Relaxed crystal structures

Ba6Zn6ZrS14 (I4/mcm), relaxed in HSEsol:
{"group": "I4/mcm", "cell": {"a": 16.202, "c": 9.784}, "sites": [["Ba", "8h", 0.2291, 0.7291, 0], ["Ba", "16j", 0.1973, 0, 0.25], ["Zn", "8h", 0.3824, 0.8824, 0], ["Zn", "16l", 0.0894, 0.5894, 0.1497], ["Zr", "4c", 0, 0, 0], ["S", "4a", 0, 0, 0.25], ["S", "4b", 0, 0.5, 0.25], ["S", "16k", 0.0157, 0.6738, 0], ["S", "16k", 0.112, 0.1128, 0], ["S", "16l", 0.1688, 0.6688, 0.2918]]}

Ba12Zn12ZrSnS28 (I4/m), relaxed in HSEsol:
{"group": "I4/m", "cell": {"a": 16.194, "c": 9.784}, "sites": [["Ba", "8h", 0.2296, 0.7283, 0], ["Ba", "16i", 0.1967, 0.0008, 0.2502], ["Zn", "8h", 0.3811, 0.8839, 0], ["Zn", "16i", 0.0903, 0.5886, 0.1497], ["Sn", "2a", 0, 0, 0], ["Zr", "2b", 0, 0, 0.5], ["S", "4e", 0, 0, 0.2511], ["S", "4d", 0, 0.5, 0.25], ["S", "8h", 0.0177, 0.6738, 0], ["S", "8h", 0.5138, 0.8261, 0], ["S", "8h", 0.1102, 0.113, 0], ["S", "8h", 0.6127, 0.3873, 0], ["S", "16i", 0.1708, 0.6671, 0.2919]]}

Ba12PbZn12ZrS28 (I4/m), relaxed in HSEsol:
{"group": "I4/m", "cell": {"a": 16.196, "c": 9.838}, "sites": [["Ba", "8h", 0.2307, 0.727, 0], ["Ba", "16i", 0.1976, 0.0013, 0.251], ["Zn", "8h", 0.3822, 0.8827, 0], ["Zn", "16i", 0.0894, 0.5893, 0.1497], ["Pb", "2a", 0, 0, 0], ["Zr", "2b", 0, 0, 0.5], ["S", "4e", 0, 0, 0.255], ["S", "4d", 0, 0.5, 0.25], ["S", "8h", 0.0162, 0.6734, 0], ["S", "8h", 0.5157, 0.8262, 0], ["S", "8h", 0.113, 0.1165, 0], ["S", "8h", 0.6126, 0.387, 0], ["S", "16i", 0.1687, 0.6686, 0.2921]]}

Ba12Zn12PdZrS28 (I4/m), relaxed in HSEsol:
{"group": "I4/m", "cell": {"a": 16.258, "c": 9.614}, "sites": [["Ba", "8h", 0.2302, 0.7285, 0], ["Ba", "16i", 0.194, 0.002, 0.2473], ["Zn", "8h", 0.3753, 0.8903, 0], ["Zn", "16i", 0.0951, 0.584, 0.1503], ["Pd", "2a", 0, 0, 0], ["Zr", "2b", 0, 0, 0.5], ["S", "4e", 0, 0, 0.2413], ["S", "4d", 0, 0.5, 0.25], ["S", "8h", 0.0263, 0.6735, 0], ["S", "8h", 0.504, 0.8262, 0], ["S", "8h", 0.1036, 0.1091, 0], ["S", "8h", 0.6138, 0.3892, 0], ["S", "16i", 0.1798, 0.6596, 0.2914]]}

Ba12Zn12ZrTiS28 (I4/m), relaxed in HSEsol:
{"group": "I4/m", "cell": {"a": 16.202, "c": 9.69}, "sites": [["Ba", "8h", 0.228, 0.7303, 0], ["Ba", "16i", 0.1954, 0, 0.2484], ["Zn", "8h", 0.3793, 0.8857, 0], ["Zn", "16i", 0.092, 0.5871, 0.15], ["Ti", "2a", 0, 0, 0], ["Zr", "2b", 0, 0, 0.5], ["S", "4e", 0, 0, 0.2442], ["S", "4d", 0, 0.5, 0.25], ["S", "8h", 0.0204, 0.6741, 0], ["S", "8h", 0.5106, 0.8259, 0], ["S", "8h", 0.1071, 0.1084, 0], ["S", "8h", 0.6127, 0.3877, 0], ["S", "16i", 0.174, 0.6648, 0.2916]]}

Ba12Zn11Zr2SnS28 (Fmm2), relaxed in HSEsol:
{"group": "Fmm2", "cell": {"a": 9.795, "b": 23.249, "c": 22.883}, "sites": [["Ba", "4a", 0, 0, 0], ["Ba", "4a", 0, 0, 0.4589], ["Ba", "8c", 0, 0.2311, 0.7284], ["Ba", "16e", 0.2468, 0.1528, 0.3804], ["Ba", "16e", 0.2483, 0.1519, 0.0772], ["Zn", "4a", 0, 0, 0.6105], ["Zn", "8c", 0, 0.1178, 0.227], ["Zn", "8d", 0.1478, 0, 0.3169], ["Zn", "8d", 0.1532, 0, 0.1409], ["Zn", "16e", 0.149, 0.0925, 0.7269], ["Zr", "8c", 0, 0.2492, 0.4787], ["Sn", "4a", 0, 0, 0.8269], ["S", "8b", 0.25, 0.25, 0.4789], ["S", "8c", 0, 0.0766, 0.134], ["S", "8c", 0, 0.0783, 0.3216], ["S", "8c", 0, 0.0936, 0.6477], ["S", "8c", 0, 0.1163, 0.8038], ["S", "8c", 0, 0.1376, 0.4799], ["S", "8c", 0, 0.139, 0.9776], ["S", "8c", 0, 0.2454, 0.3671], ["S", "8c", 0, 0.2497, 0.5908], ["S", "8d", 0.209, 0, 0.5598], ["S", "8d", 0.2104, 0, 0.8977], ["S", "8d", 0.2377, 0, 0.7301], ["S", "16e", 0.2053, 0.1689, 0.2249]]}

Ba12Zn11Zr2SnS28 (P1), relaxed in HSEsol:
{"group": "P1", "cell": {"a": 9.814, "b": 12.567, "c": 12.559, "alpha": 80.92, "beta": 113.85, "gamma": 112.79}, "sites": [["Ba", "1a", 0.7295, 0.961, 0.5], ["Ba", "1a", 0.2776, 0.0464, 0.5035], ["Ba", "1a", 0.2243, 0.4935, 0.9657], ["Ba", "1a", 0.7707, 0.4992, 0.0465], ["Ba", "1a", 0.2421, 0.193, 0.8033], ["Ba", "1a", 0.744, 0.7981, 0.1965], ["Ba", "1a", 0.4435, 0.1965, 0.1994], ["Ba", "1a", 0.5354, 0.8093, 0.8081], ["Ba", "1a", 0.2526, 0.804, 0.2057], ["Ba", "1a", 0.7499, 0.1942, 0.8079], ["Ba", "1a", 0.0454, 0.7932, 0.8247], ["Ba", "1a", 0.9424, 0.1883, 0.2037], ["Zn", "1a", 0.8806, 0.2659, 0.5004], ["Zn", "1a", 0.1169, 0.7424, 0.493], ["Zn", "1a", 0.3912, 0.5034, 0.2762], ["Zn", "1a", 0.6027, 0.4889, 0.7434], ["Sn", "1a", 0.7918, 0.6851, 0.5494], ["Zn", "1a", 0.2578, 0.321, 0.5025], ["Zn", "1a", 0.2353, 0.4986, 0.6837], ["Zn", "1a", 0.7605, 0.4962, 0.3214], ["Zn", "1a", 0.551, 0.3113, 0.5008], ["Zn", "1a", 0.435, 0.6765, 0.5123], ["Zn", "1a", 0.0605, 0.4979, 0.3242], ["Zn", "1a", 0.9362, 0.4947, 0.6819], ["Zr", "1a", -0.0033, -0.0016, 0.0049], ["Zr", "1a", 0.4966, 0.0016, 0.0038], ["S", "1a", 0.2472, 0.0009, 0.0033], ["S", "1a", 0.7461, -0.0026, 0.0054], ["S", "1a", 0.7433, 0.4812, 0.4979], ["S", "1a", 0.2452, 0.4972, 0.5053], ["S", "1a", 0.6359, 0.6798, 0.688], ["S", "1a", 0.3199, 0.3113, 0.3437], ["S", "1a", 0.0109, 0.3389, 0.6915], ["S", "1a", 0.979, 0.6526, 0.3099], ["S", "1a", 0.8265, 0.34, 0.3085], ["S", "1a", 0.1616, 0.6571, 0.682], ["S", "1a", 0.4821, 0.3051, 0.6595], ["S", "1a", 0.5405, 0.6862, 0.3716], ["S", "1a", 0.1028, 0.2218, 0.0033], ["S", "1a", 0.8885, 0.7753, 1.008], ["S", "1a", 0.1204, 1.0025, 0.2261], ["S", "1a", 0.8818, -0.0038, 0.7794], ["S", "1a", 0.3809, 0.9987, 0.7794], ["S", "1a", 0.6093, -0.002, 0.2278], ["S", "1a", 0.3821, 0.7749, 0.0053], ["S", "1a", 0.6115, 0.2218, 1.0035], ["S", "1a", 0.963, 0.8594, 0.4573], ["S", "1a", 0.0392, 0.1636, 0.5045], ["S", "1a", 0.4413, 0.4742, 0.8467], ["S", "1a", 0.5371, 0.5019, 0.1675], ["S", "1a", 0.621, 0.159, 0.4965], ["S", "1a", 0.3745, 0.8388, 0.4959], ["S", "1a", 0.1375, 0.5144, 0.171], ["S", "1a", 0.8722, 0.4991, 0.8383]]}

Ba12Zn11PdZr2S28 (Fmm2), relaxed in HSEsol:
{"group": "Fmm2", "cell": {"a": 9.84, "b": 22.992, "c": 22.666}, "sites": [["Ba", "4a", 0, 0, 0.998], ["Ba", "4a", 0, 0, 0.4615], ["Ba", "8c", 0, 0.2299, 0.736], ["Ba", "16e", 0.245, 0.1518, 0.3874], ["Ba", "16e", 0.2513, 0.1509, 0.0851], ["Zn", "4a", 0, 0, 0.6172], ["Zn", "8c", 0, 0.1183, 0.2332], ["Zn", "8d", 0.1419, 0, 0.32], ["Zn", "8d", 0.1506, 0, 0.1437], ["Zn", "16e", 0.147, 0.0893, 0.7395], ["Zr", "8c", 0, 0.2509, 0.4863], ["Pd", "4a", 0, 0, 0.8478], ["S", "8b", 0.25, 0.25, 0.4866], ["S", "8c", 0, 0.0783, 0.1391], ["S", "8c", 0, 0.0803, 0.328], ["S", "8c", 0, 0.094, 0.6587], ["S", "8c", 0, 0.0977, 0.8221], ["S", "8c", 0, 0.1378, 0.4868], ["S", "8c", 0, 0.1381, 0.9851], ["S", "8c", 0, 0.2487, 0.3731], ["S", "8c", 0, 0.2507, 0.5994], ["S", "8d", 0.2067, 0, 0.5641], ["S", "8d", 0.215, 0, 0.8972], ["S", "8d", 0.2458, 0, 0.7334], ["S", "16e", 0.2101, 0.1683, 0.2355]]}

Ba12Zn11PdZr2S28 (P1), relaxed in HSEsol:
{"group": "P1", "cell": {"a": 9.711, "b": 12.456, "c": 12.557, "alpha": 81.34, "beta": 113.78, "gamma": 111.87}, "sites": [["Ba", "1a", 0.7295, 0.959, 0.5], ["Ba", "1a", 0.2757, 0.0506, 0.4978], ["Ba", "1a", 0.223, 0.5016, 0.9601], ["Ba", "1a", 0.7645, 0.5095, 0.0371], ["Ba", "1a", 0.2414, 0.2019, 0.7988], ["Ba", "1a", 0.7461, 0.8108, 0.19], ["Ba", "1a", 0.4447, 0.203, 0.1976], ["Ba", "1a", 0.5501, 0.8126, 0.7974], ["Ba", "1a", 0.2508, 0.8084, 0.1922], ["Ba", "1a", 0.7469, 0.2058, 0.8031], ["Ba", "1a", 0.0455, 0.8103, 0.8062], ["Ba", "1a", 0.9383, 0.1941, 0.1969], ["Zn", "1a", 0.8813, 0.2714, 0.5038], ["Zn", "1a", 0.1049, 0.7548, 0.458], ["Zn", "1a", 0.3932, 0.5022, 0.2713], ["Zn", "1a", 0.6117, 0.5226, 0.7306], ["Pd", "1a", 0.8216, 0.6809, 0.4984], ["Zn", "1a", 0.252, 0.3304, 0.504], ["Zn", "1a", 0.2162, 0.5216, 0.6652], ["Zn", "1a", 0.7557, 0.4977, 0.3179], ["Zn", "1a", 0.5399, 0.3179, 0.5038], ["Zn", "1a", 0.4596, 0.6825, 0.4988], ["Zn", "1a", 0.0613, 0.5034, 0.3174], ["Zn", "1a", 0.9136, 0.4996, 0.6757], ["Zr", "1a", -0.0029, 0.0076, -0.0017], ["Zr", "1a", 0.495, 0.0076, -0.0048], ["S", "1a", 0.2477, 0.0093, -0.0026], ["S", "1a", 0.7445, 0.0061, -0.0044], ["S", "1a", 0.7284, 0.4848, 0.4915], ["S", "1a", 0.252, 0.5149, 0.4984], ["S", "1a", 0.6823, 0.7094, 0.6631], ["S", "1a", 0.3085, 0.3116, 0.3434], ["S", "1a", 0.0187, 0.3557, 0.6914], ["S", "1a", 0.9613, 0.6545, 0.2848], ["S", "1a", 0.8351, 0.3439, 0.3126], ["S", "1a", 0.1031, 0.6744, 0.6425], ["S", "1a", 0.4836, 0.3281, 0.6642], ["S", "1a", 0.5678, 0.6832, 0.3632], ["S", "1a", 0.1024, 0.2307, 0.0011], ["S", "1a", 0.8877, 0.7851, 0.9951], ["S", "1a", 0.1145, 1.0051, 0.2211], ["S", "1a", 0.8846, 0.0118, 0.7736], ["S", "1a", 0.3826, 1.0088, 0.7712], ["S", "1a", 0.6076, 0.0025, 0.2204], ["S", "1a", 0.3825, 0.7818, -0.0079], ["S", "1a", 0.6062, 0.2308, 0.9988], ["S", "1a", 0.9566, 0.8686, 0.4602], ["S", "1a", 0.0436, 0.1684, 0.5117], ["S", "1a", 0.4476, 0.5315, 0.8269], ["S", "1a", 0.5261, 0.4853, 0.1581], ["S", "1a", 0.6232, 0.1685, 0.5023], ["S", "1a", 0.3689, 0.8378, 0.4778], ["S", "1a", 0.1431, 0.5239, 0.1668], ["S", "1a", 0.872, 0.5083, 0.8385]]}

Ba12Zn11PdZr2S28 (Cm), relaxed in HSEsol:
{"group": "Im", "cell": {"a": 16.488, "b": 9.452, "c": 16.713, "beta": 87.36}, "sites": [["Ba", "2a", 0.2311, 0, 0.7271], ["Ba", "2a", 0.7608, 0, 0.2685], ["Ba", "2a", 0.276, 0, 0.2301], ["Ba", "2a", 0.7198, 0, 0.7585], ["Zn", "2a", 0.3909, 0, 0.8657], ["Zn", "2a", 0.6056, 0, 0.124], ["Zr", "2a", 0.0999, 0, 0.4082], ["Zn", "2a", 0.8688, 0, 0.6062], ["Pd", "2a", -0.0041, 0, -0.0035], ["Zr", "2a", 0.4971, 0, 0.4958], ["S", "2a", -0.0061, 0, 0.6706], ["S", "2a", 0.9822, 0, 0.3189], ["S", "2a", 0.3379, 0, -0.0044], ["S", "2a", 0.6616, 0, 0.994], ["S", "2a", 0.5285, 0, 0.825], ["S", "2a", 0.4692, 0, 0.1623], ["S", "2a", 0.1764, 0, 0.534], ["S", "2a", 0.8174, 0, 0.4752], ["S", "2a", 0.1288, 0, 0.1308], ["S", "2a", 0.8595, 0, 0.8657], ["S", "2a", 0.8885, 0, 0.103], ["S", "2a", 0.1024, 0, 0.8902], ["S", "2a", 0.6089, 0, 0.3843], ["S", "2a", 0.3829, 0, 0.6093], ["S", "2a", 0.6043, 0, 0.6048], ["S", "2a", 0.3861, 0, 0.3891], ["Ba", "4b", 0.1853, 0.2345, 0.003], ["Ba", "4b", 0.808, 0.2365, -0.0054], ["Ba", "4b", -0.0046, 0.2417, 0.1812], ["Ba", "4b", -0.0063, 0.2403, 0.8109], ["Zn", "4b", 0.08, 0.1519, 0.6011], ["Zn", "4b", 0.9006, 0.1522, 0.4027], ["Zn", "4b", 0.4051, 0.1564, 0.077], ["Zn", "4b", 0.5873, 0.1487, 0.9164], ["S", "4b", -0.0039, 0.2405, -0.0037], ["S", "4b", 0.0005, 0.2154, 0.4928], ["S", "4b", 0.1548, 0.2915, 0.6777], ["S", "4b", 0.8386, 0.2917, 0.3152], ["S", "4b", 0.3134, 0.2885, 0.1502], ["S", "4b", 0.6736, 0.3055, 0.8471]]}
